Relaxed structures: Im-3m Li(110) on P-6m2 WC(10-10)

9 cells of Li(110) on 9 of WC(10-10), with [1-1-5] along [1-210]; the film is strained by −0.1% and −3.4% in the plane and +1.6% along its normal. The learned potential PET-MAD placed the film on the substrate, for up to three pairs of terminations. DFT then relaxed up to 6 Å on each side of the interface, with the rest of the substrate held and the rest of the film rigid, and the same atoms of each slab alone.

The interface (C45Li45W45), relaxed in r2SCAN+rVV10:
135
Lattice="0 8.7147 0 -8.4986 -2.9049 0 0 0 35.84" pbc="T T F"
W -5.668 0 6.743
W -2.835 0 6.743
W -0.002 0 6.743
W -5.668 2.904 6.743
W -2.835 2.904 6.743
W -0.002 2.905 6.743
W -5.668 5.809 6.743
W -2.835 5.809 6.743
W -0.002 5.809 6.743
C -7.086 -1.453 7.469
C -4.253 -1.453 7.469
C -7.086 1.452 7.469
C -4.253 1.452 7.469
C -1.42 1.452 7.469
C -7.086 4.357 7.469
C -4.253 4.357 7.469
C -1.42 4.357 7.469
C -1.42 7.262 7.469
W -5.667 -1.452 9.174
W -5.667 1.452 9.174
W -2.834 1.452 9.174
W -0.002 1.452 9.174
W -5.667 4.357 9.174
W -2.834 4.357 9.174
W -0.002 4.357 9.174
W -2.834 7.262 9.174
W -0.002 7.262 9.174
C -7.087 0 10.03
C -4.254 0 10.03
C -1.421 0 10.03
C -7.087 2.905 10.03
C -4.254 2.905 10.03
C -1.421 2.905 10.03
C -7.087 5.81 10.03
C -4.254 5.81 10.03
C -1.421 5.81 10.03
W -5.666 0 11.704
W -2.833 0 11.704
W 0 0 11.704
W -5.666 2.905 11.704
W -2.833 2.905 11.704
W 0 2.905 11.704
W -5.666 5.81 11.704
W -2.833 5.81 11.704
W 0 5.81 11.704
C -7.082 -1.452 12.542
C -4.249 -1.452 12.542
C -7.082 1.452 12.542
C -4.249 1.452 12.542
C -1.416 1.452 12.542
C -7.082 4.357 12.542
C -4.249 4.357 12.542
C -1.416 4.357 12.542
C -1.416 7.262 12.542
W -5.665 -1.454 14.223
W -8.496 -1.449 14.222
W -5.667 1.451 14.214
W -2.831 1.454 14.215
W -5.665 4.364 14.22
W -2.833 4.359 14.224
W -0.002 4.355 14.222
W -2.833 7.256 14.22
W 0 7.262 14.217
C -4.25 -0.005 15.037
C -1.415 -0.003 15.04
C -7.083 2.908 15.04
C -4.248 2.91 15.038
C -7.082 -0.003 15.061
C -1.416 2.908 15.062
C -7.079 5.815 15.062
C -4.249 5.81 15.065
C -1.42 5.805 15.063
W -5.655 -0.003 16.742
W -2.83 0.012 16.711
W -0.013 -0.003 16.713
W -8.485 2.908 16.713
W -5.668 2.894 16.712
W -2.843 2.909 16.743
W 0.001 2.905 16.748
W -5.671 5.804 16.765
W -2.827 5.817 16.765
C -4.249 1.452 17.317
C -1.419 1.437 17.412
C -7.079 1.468 17.407
C -4.209 -1.438 17.474
C -4.29 4.343 17.475
C -7.104 4.372 17.459
C -1.396 7.247 17.463
C -7.069 -1.436 17.562
C -1.429 4.342 17.565
Li -5.383 -1.606 19.212
Li -7.133 0.411 19.24
Li -1.366 2.52 19.236
Li -5.862 4.041 19.18
Li -3.121 4.524 19.213
Li -2.643 7.598 19.18
Li -0.65 5.703 19.274
Li -7.868 5.951 19.28
Li -4.251 1.469 19.354
Li -1.953 0.829 21.805
Li -6.628 2.15 21.801
Li -7.595 -1.09 21.883
Li -4.779 -0.147 21.901
Li -3.804 3.121 21.9
Li -0.983 4.06 21.88
Li -5.709 5.386 21.893
Li -2.889 6.292 21.888
Li -0.052 7.295 21.887
Li -8.022 -2.726 24.306
Li -5.189 -1.758 24.306
Li -2.356 -0.79 24.306
Li -7.077 0.501 24.306
Li -4.245 1.47 24.306
Li -1.412 2.438 24.306
Li -6.133 3.729 24.306
Li -3.3 4.697 24.306
Li -0.467 5.666 24.306
Li -7.551 -1.106 26.75
Li -4.718 -0.138 26.75
Li -1.886 0.831 26.75
Li -6.607 2.122 26.75
Li -3.774 3.09 26.75
Li -0.941 4.058 26.75
Li -8.496 4.381 26.75
Li -5.663 5.349 26.75
Li -2.83 6.318 26.75
Li -8.039 -2.71 29.14
Li -5.206 -1.742 29.14
Li -2.373 -0.773 29.14
Li -7.095 0.518 29.14
Li -4.262 1.486 29.14
Li -1.429 2.454 29.14
Li -6.15 3.746 29.14
Li -3.317 4.714 29.14
Li -0.485 5.682 29.14

The strained slab of Im-3m Li(110) alone (Li45), relaxed in r2SCAN+rVV10:
45
Lattice="0 8.7147 0 -8.4986 -2.9049 0 0 0 23.04" pbc="T T F"
Li -8.439 -2.574 6.699
Li -5.604 -1.61 6.694
Li -2.772 -0.642 6.691
Li -7.492 0.647 6.692
Li -4.661 1.618 6.69
Li -1.832 2.589 6.693
Li -6.552 3.878 6.684
Li -3.72 4.846 6.69
Li -0.885 5.811 6.695
Li -7.682 -1.059 9.086
Li -4.849 -0.09 9.085
Li -2.019 0.879 9.086
Li -6.734 2.17 9.081
Li -3.905 3.137 9.085
Li -1.071 4.106 9.086
Li -5.803 5.389 9.083
Li -2.971 6.363 9.086
Li -0.138 7.329 9.087
Li -8.022 -2.729 11.523
Li -5.189 -1.761 11.523
Li -2.356 -0.792 11.523
Li -7.077 0.499 11.523
Li -4.245 1.467 11.523
Li -1.412 2.435 11.523
Li -6.133 3.726 11.523
Li -3.3 4.695 11.523
Li -0.467 5.663 11.523
Li -7.551 -1.109 13.966
Li -4.718 -0.14 13.966
Li -1.886 0.828 13.966
Li -6.607 2.119 13.966
Li -3.774 3.087 13.966
Li -0.941 4.056 13.966
Li -8.496 4.378 13.966
Li -5.663 5.347 13.966
Li -2.83 6.315 13.966
Li -8.039 -2.712 16.356
Li -5.206 -1.744 16.356
Li -2.373 -0.776 16.356
Li -7.095 0.515 16.356
Li -4.262 1.484 16.356
Li -1.429 2.452 16.356
Li -6.15 3.743 16.356
Li -3.317 4.711 16.356
Li -0.485 5.68 16.356
